Relaxed structures from a DFT study of a Si dangling bond (backed by three O) near the interface of SiO2 on Si(001) (model 2)

They can include metastable forms and reference structures, such as a clean host or a free molecule. Learned potentials proposed many of the starting structures, and made any amorphous part.

A reaction's end (H7O84Si167, charge +1), relaxed in HSE06:
258
Lattice="12.1738 0 0 0 12.1738 0 0.0833 -0.0539 29.9199" pbc="T T T"
H 12.09 8.166 0.06
Si 9.04 6.947 0.217
Si 7.042 10.747 0.58
Si 4.112 5.253 0.689
O 7.824 7.912 0.698
Si 0.936 0.409 0.85
O 8.609 5.55 0.905
Si 10.06 3.009 1.109
O 3.89 6.803 1.078
Si 11.141 7.747 1.104
H 3.513 1.23 1.159
Si 0.018 4.092 1.246
O 2.049 11.428 1.161
Si 4.898 1.757 1.255
Si 10.918 11.641 1.292
O 2.99 9.102 1.893
Si 7.31 8.833 1.973
Si 6.148 0.056 2.237
Si 8.736 4.596 2.235
Si 1.133 2.336 2.318
Si 4.744 3.764 2.387
Si 3.543 7.656 2.428
Si 9.921 1.151 2.497
Si 12.047 6.07 2.476
Si 10.99 9.645 2.483
Si 2.515 10.561 2.467
Si 6.746 4.277 3.543
Si 5.583 8.007 3.527
Si 9.03 9.189 3.637
Si 4.352 11.494 3.628
Si 7.932 0.665 3.652
Si 2.959 3.009 3.691
Si 1.794 6.679 3.708
Si 10.268 5.463 3.827
Si 0.637 10.218 3.836
Si 11.646 1.815 3.888
Si 6.133 6.128 4.903
Si 3.682 1.166 4.981
Si 7.311 2.483 4.999
Si 4.941 9.719 5.032
Si 8.493 10.996 5.028
Si 2.391 4.843 5.054
Si 9.638 7.351 5.053
Si 0.049 12.104 5.132
Si 10.97 3.66 5.162
Si 1.224 8.428 5.175
Si 4.293 5.48 6.308
Si 1.896 0.564 6.416
Si 5.49 1.832 6.352
Si 9.114 3.035 6.43
Si 7.857 6.703 6.41
Si 11.502 7.886 6.435
Si 3.104 9.094 6.408
Si 6.708 10.362 6.412
Si 10.338 11.538 6.407
Si 0.618 4.273 6.486
Si 6.1 0.016 7.738
Si 4.885 3.661 7.714
Si 3.684 7.271 7.743
Si 9.744 1.193 7.759
Si 1.254 2.4 7.766
Si 8.503 4.873 7.765
Si 12.145 6.089 7.817
Si 7.283 8.531 7.768
Si 10.941 9.726 7.78
Si 2.486 10.922 7.772
Si 7.927 0.584 9.105
Si 11.59 1.777 9.111
Si 3.072 3.038 9.109
Si 6.691 4.249 9.121
Si 1.838 6.714 9.114
Si 5.468 7.917 9.127
Si 9.112 9.117 9.12
Si 0.625 10.331 9.107
Si 4.296 11.573 9.114
Si 10.322 5.46 9.15
Si 2.449 4.875 10.447
Si 3.675 1.204 10.482
Si 7.295 2.388 10.456
Si 10.949 3.597 10.452
Si 6.104 6.1 10.468
Si 9.729 7.315 10.483
Si 1.231 8.534 10.495
Si 4.876 9.758 10.479
Si 8.533 10.945 10.479
Si 12.201 12.132 10.499
Si 9.124 2.957 11.799
Si 0.607 4.25 11.77
Si 4.28 5.483 11.805
Si 7.914 6.727 11.843
Si 11.55 7.937 11.838
Si 3.051 9.186 11.848
Si 6.703 10.368 11.826
Si 1.866 0.563 11.858
Si 5.493 1.789 11.854
Si 10.37 11.5 11.855
Si 1.257 2.441 13.113
Si 8.504 4.818 13.075
Si 12.126 6.067 13.11
Si 3.694 7.338 13.123
Si 9.72 1.131 13.19
Si 4.916 3.657 13.157
Si 7.356 8.602 13.201
Si 6.044 12.123 13.248
Si 10.988 9.72 13.303
Si 2.438 10.941 13.327
Si 11.61 1.791 14.419
Si 10.276 5.419 14.44
Si 1.803 6.742 14.352
Si 3.091 3.037 14.467
Si 6.752 4.256 14.515
Si 5.523 7.96 14.492
Si 7.884 0.512 14.578
Si 9.143 9.16 14.679
Si 0.61 10.34 14.741
Si 4.275 11.495 14.725
Si 2.553 4.984 15.649
Si 10.981 3.592 15.746
Si 7.412 2.429 15.841
Si 6.365 6.202 15.784
Si 9.406 7.107 15.839
Si 3.678 1.282 15.922
Si 12.172 0.142 15.977
Si 1.155 8.343 15.95
Si 4.859 9.567 16.097
Si 8.505 10.979 16.13
O 7.875 6.655 16.408
Si 0.621 4.485 16.901
Si 4.229 6.038 16.983
Si 11.483 7.276 17.104
Si 10.131 0.266 17.206
Si 5.564 1.982 17.17
Si 9.373 2.587 17.157
Si 1.811 0.917 17.304
Si 3.204 8.215 17.26
Si 6.753 9.973 17.514
O 12.125 5.842 17.557
O 5.315 3.344 18.022
H 2.181 11.981 18.218
O 5.975 0.862 18.267
Si 1.474 3.005 18.453
O 11.319 8.035 18.525
O 9.167 3.336 18.635
Si 4.269 4.406 18.645
O 2.969 8.491 18.873
O 2.896 3.612 18.995
Si 6.038 11.613 19.004
O 9.968 10.168 19.151
Si 7.268 8.422 19.33
O 8.82 7.886 19.438
Si 10.546 11.66 19.36
O 6.25 7.143 19.475
Si 10.249 8.641 19.54
O 0.487 2.92 19.74
O 4.575 11.334 19.66
O 12.11 11.697 19.845
O 4.886 4.931 20.049
Si 8.95 3.214 20.23
O 7.102 11.72 20.232
O 7.938 2 20.548
Si 2.914 8.292 20.475
H 7.021 9.232 20.546
O 9.696 0.088 20.609
Si 5.37 6.363 20.601
O 2.377 0.018 20.842
O 8.281 4.516 20.947
O 1.429 7.859 20.948
Si 8.173 0.468 20.991
O 10.356 2.927 20.968
O 4.058 7.244 20.97
O 10.974 8.652 20.976
Si 3.672 11.22 20.978
Si 11.946 2.769 21.161
O 3.213 9.701 21.196
Si 0.786 12.117 21.166
Si 12.186 7.896 21.727
O 0.215 1.333 21.751
O 6.301 5.992 21.892
O 11.662 6.377 21.861
O 0.214 3.869 22.244
Si 7.373 4.837 22.248
O 0.65 11.006 22.304
O 4.579 11.607 22.273
H 8.002 0.305 22.442
O 6.657 3.432 22.738
Si 12.009 5.255 22.95
O 0.13 8.641 23.174
O 8.242 5.301 23.539
Si 0.076 10.21 23.559
O 4.948 1.58 23.664
Si 4.616 -0.007 23.762
O 1.1 5.801 23.766
O 10.735 10.745 23.82
Si 6.012 2.713 23.995
O 10.804 5.123 24.007
O 3.228 11.889 24.502
Si 9.365 4.807 24.595
O 9.28 3.173 24.707
O 5.881 11.596 24.657
H 6.814 0.78 24.848
O 7.209 1.705 24.832
O 8.221 10.573 24.809
O 1.006 10.497 24.861
O 5.478 3.767 25.046
O 3.208 5.197 24.996
O 5.559 6.377 24.96
O 6.198 8.94 24.955
Si 9.743 11.043 25.046
O 9.6 0.505 25.223
Si 1.628 5.404 25.22
Si 6.735 10.388 25.391
Si 8.829 1.877 25.498
Si 4.704 5.118 25.502
Si 2.4 10.963 25.537
O 0.957 3.98 25.645
Si 6.006 7.626 25.881
O 3.318 9.7 25.941
O 9.181 5.479 26.052
O 1.302 6.621 26.234
O 10.324 10.169 26.255
O 2.913 2.472 26.542
O 7.385 7.291 26.647
O 0.45 1.558 26.847
Si 1.377 2.911 26.795
O 2.143 11.763 26.906
O 8.694 2.183 27.049
O 4.854 7.897 26.973
O 6.661 10.555 27.001
O 4.699 5.128 27.108
H 3.598 2.603 27.203
Si 8.252 6.066 27.253
Si 3.733 8.989 27.346
O 12.032 8.503 27.52
Si 1.097 7.423 27.629
Si 11.139 9.867 27.612
Si 0.899 0.233 27.706
O 7.264 4.857 27.706
O 12.007 11.21 27.866
O 2.429 8.287 27.979
O 5.454 2.909 28.085
O 1.173 3.685 28.175
Si 5.753 4.508 28.153
O 5.511 0.294 28.283
O 4.436 10.044 28.36
Si 5.842 10.87 28.412
O 9.276 0.146 28.526
O 9.098 6.623 28.513
Si 8.856 1.702 28.593
O 0.91 6.266 28.755
O 10.008 9.789 28.784
Si 5.846 1.673 29.079
O 1.267 0.741 29.193
O 7.44 1.81 29.339
Si 1.311 4.781 29.335
O 9.861 2.653 29.408
O 5.477 5.126 29.602
Si 9.401 11.089 29.624
O 2.877 4.735 29.789

A reaction's end (H7O84Si167, charge +1), relaxed in HSE06:
258
Lattice="12.1738 0 0 0 12.1738 0 0.0833 -0.0539 29.9199" pbc="T T T"
H 12.095 8.158 0.067
Si 9.05 6.948 0.242
Si 7.035 10.749 0.554
Si 4.107 5.254 0.688
O 7.835 7.93 0.692
Si 0.933 0.406 0.837
O 8.593 5.574 0.957
Si 10.054 3.012 1.103
O 3.885 6.801 1.087
Si 11.147 7.749 1.116
H 3.519 1.226 1.167
Si 4.906 1.754 1.248
Si 0.014 4.1 1.233
O 2.045 11.428 1.167
Si 10.914 11.641 1.286
O 2.985 9.1 1.904
Si 7.31 8.847 1.962
Si 6.151 0.051 2.228
Si 1.129 2.339 2.304
Si 8.734 4.588 2.255
Si 4.74 3.759 2.384
Si 3.542 7.655 2.433
Si 9.921 1.153 2.494
Si 12.047 6.066 2.483
Si 10.992 9.651 2.486
Si 2.514 10.563 2.47
Si 5.587 8.008 3.526
Si 7.932 0.661 3.647
Si 6.739 4.269 3.551
Si 9.029 9.19 3.635
Si 4.356 11.494 3.625
Si 2.955 3.004 3.685
Si 1.793 6.676 3.714
Si 10.271 5.456 3.839
Si 0.636 10.22 3.841
Si 11.648 1.815 3.882
Si 6.13 6.126 4.904
Si 3.678 1.163 4.978
Si 7.307 2.475 5.001
Si 4.939 9.717 5.031
Si 8.492 10.995 5.028
Si 2.39 4.836 5.055
Si 9.636 7.351 5.054
Si 0.047 12.106 5.133
Si 10.973 3.654 5.168
Si 1.221 8.427 5.178
Si 4.291 5.477 6.309
Si 1.895 0.562 6.417
Si 5.485 1.827 6.354
Si 9.112 3.03 6.431
Si 7.855 6.702 6.411
Si 11.499 7.885 6.437
Si 3.103 9.092 6.409
Si 6.706 10.36 6.413
Si 10.336 11.538 6.407
Si 0.619 4.269 6.49
Si 6.095 0.011 7.741
Si 4.882 3.658 7.715
Si 3.68 7.268 7.745
Si 9.74 1.19 7.763
Si 1.252 2.395 7.769
Si 8.501 4.87 7.765
Si 12.142 6.087 7.818
Si 7.279 8.529 7.77
Si 10.937 9.726 7.782
Si 2.482 10.919 7.774
Si 7.922 0.58 9.108
Si 11.587 1.774 9.113
Si 3.069 3.035 9.111
Si 6.688 4.245 9.121
Si 1.834 6.712 9.117
Si 5.465 7.913 9.129
Si 9.109 9.116 9.123
Si 0.621 10.329 9.111
Si 4.291 11.57 9.117
Si 10.319 5.457 9.152
Si 2.443 4.871 10.448
Si 3.668 1.201 10.486
Si 7.289 2.385 10.458
Si 10.946 3.594 10.456
Si 6.1 6.095 10.468
Si 9.727 7.312 10.485
Si 1.226 8.532 10.499
Si 4.87 9.754 10.482
Si 8.527 10.942 10.484
Si 12.196 12.131 10.503
Si 9.118 2.954 11.8
Si 0.603 4.247 11.776
Si 4.275 5.477 11.804
Si 7.911 6.723 11.842
Si 11.546 7.933 11.844
Si 6.695 10.365 11.829
Si 1.86 0.562 11.864
Si 5.485 1.788 11.857
Si 3.046 9.182 11.854
Si 10.365 11.498 11.86
Si 1.252 2.44 13.122
Si 8.502 4.815 13.076
Si 12.124 6.064 13.117
Si 3.687 7.33 13.123
Si 9.712 1.13 13.194
Si 4.906 3.653 13.162
Si 7.349 8.596 13.2
Si 6.031 12.12 13.249
Si 10.983 9.718 13.309
Si 2.432 10.94 13.332
Si 11.599 1.795 14.426
Si 10.271 5.418 14.446
Si 1.803 6.733 14.36
Si 3.085 3.035 14.481
Si 6.744 4.261 14.511
Si 5.518 7.947 14.488
Si 7.869 0.514 14.578
Si 9.135 9.153 14.678
Si 0.606 10.335 14.748
Si 4.266 11.494 14.734
Si 2.547 4.978 15.669
Si 7.395 2.435 15.836
Si 10.979 3.595 15.76
Si 6.36 6.198 15.793
Si 9.4 7.104 15.843
Si 3.664 1.278 15.942
Si 12.171 0.145 15.98
Si 1.16 8.337 15.956
Si 4.842 9.55 16.087
Si 8.485 10.972 16.123
O 7.869 6.654 16.418
Si 0.615 4.487 16.927
Si 4.231 6.023 17.002
Si 11.483 7.279 17.097
Si 10.11 0.267 17.185
Si 5.557 1.986 17.179
Si 9.351 2.6 17.156
Si 1.793 0.928 17.329
Si 3.205 8.203 17.276
Si 6.741 9.931 17.502
O 12.111 5.846 17.572
O 5.313 3.316 18.081
H 2.151 11.98 18.232
O 6.025 0.842 18.252
Si 1.463 3.018 18.493
O 11.328 8.066 18.505
O 9.106 3.341 18.642
Si 4.272 4.403 18.68
O 2.997 8.502 18.886
Si 5.947 11.572 18.943
O 2.892 3.617 19.021
O 9.931 10.15 19.17
Si 7.278 8.397 19.334
Si 10.559 11.623 19.309
O 8.827 7.852 19.412
O 6.249 7.141 19.507
Si 10.249 8.617 19.538
O 4.501 11.359 19.615
O 0.483 2.945 19.788
O 12.081 11.687 19.852
O 4.885 4.941 20.078
Si 8.937 3.281 20.241
O 7.007 11.698 20.245
Si 2.93 8.313 20.492
H 7.074 9.234 20.541
O 9.648 0.068 20.572
O 7.887 2.037 20.565
Si 5.374 6.366 20.649
Si 8.147 0.502 20.652
O 2.331 0.033 20.82
O 10.32 2.881 20.943
O 1.435 7.901 20.941
O 8.262 4.532 20.987
O 4.065 7.261 20.995
O 10.968 8.634 20.971
Si 3.641 11.259 20.979
Si 11.915 2.767 21.195
O 3.23 9.727 21.202
Si 0.757 12.109 21.182
Si 12.195 7.897 21.728
O 0.154 1.313 21.758
O 11.716 6.363 21.824
O 6.312 6.004 21.93
O 4.561 11.708 22.218
O 0.117 3.851 22.303
Si 7.345 4.814 22.321
O 0.626 10.979 22.293
H 7.943 12.047 22.464
H 7.956 0.64 22.554
O 6.602 3.426 22.736
Si 12.015 5.284 22.974
O 0.11 8.633 23.175
O 8.258 5.228 23.591
Si 12.223 10.204 23.569
O 4.997 1.565 23.715
O 1.158 5.779 23.735
Si 4.603 0.005 23.763
O 10.712 10.749 23.806
O 10.815 5.296 24.035
Si 6.116 2.654 24.082
O 3.159 11.921 24.426
Si 9.426 4.804 24.643
O 5.737 11.388 24.58
O 8.209 10.663 24.748
O 7.359 1.846 24.762
O 9.545 3.191 24.767
O 0.981 10.498 24.858
O 3.246 5.229 25.022
O 5.625 6.348 24.964
O 6.348 8.876 24.962
Si 9.733 11.097 25.048
O 5.489 3.742 25.071
O 9.664 0.545 25.215
Si 1.663 5.408 25.21
Si 6.734 10.391 25.352
Si 8.835 1.92 25.459
Si 4.75 5.099 25.508
Si 2.391 10.989 25.498
O 0.987 3.985 25.628
Si 6.052 7.599 25.893
O 3.317 9.726 25.89
O 9.192 5.48 26.091
O 1.284 6.628 26.205
O 10.293 10.18 26.242
O 2.918 2.469 26.563
O 0.454 1.571 26.843
Si 1.386 2.92 26.79
O 7.37 7.249 26.751
O 4.843 7.907 26.912
O 2.141 11.773 26.879
O 8.726 2.199 27.035
O 6.67 10.565 26.971
O 4.744 5.148 27.118
H 3.619 2.623 27.202
Si 8.27 6.031 27.306
Si 3.732 9.002 27.288
O 12.02 8.511 27.5
Si 1.093 7.438 27.597
Si 11.128 9.878 27.588
Si 0.899 0.238 27.685
O 7.302 4.811 27.774
O 12.003 11.216 27.839
O 2.425 8.308 27.927
O 5.43 2.911 28.102
O 1.162 3.704 28.165
Si 5.77 4.502 28.17
O 5.494 0.29 28.282
O 4.436 10.043 28.318
Si 5.841 10.87 28.367
O 9.289 0.156 28.525
Si 8.86 1.714 28.561
O 9.138 6.591 28.552
O 0.922 6.288 28.738
O 10.012 9.796 28.776
Si 5.849 1.666 29.066
O 1.268 0.727 29.183
O 7.442 1.802 29.319
Si 1.308 4.801 29.319
O 9.851 2.659 29.412
O 5.479 5.124 29.618
Si 9.4 11.096 29.61
O 2.869 4.743 29.791
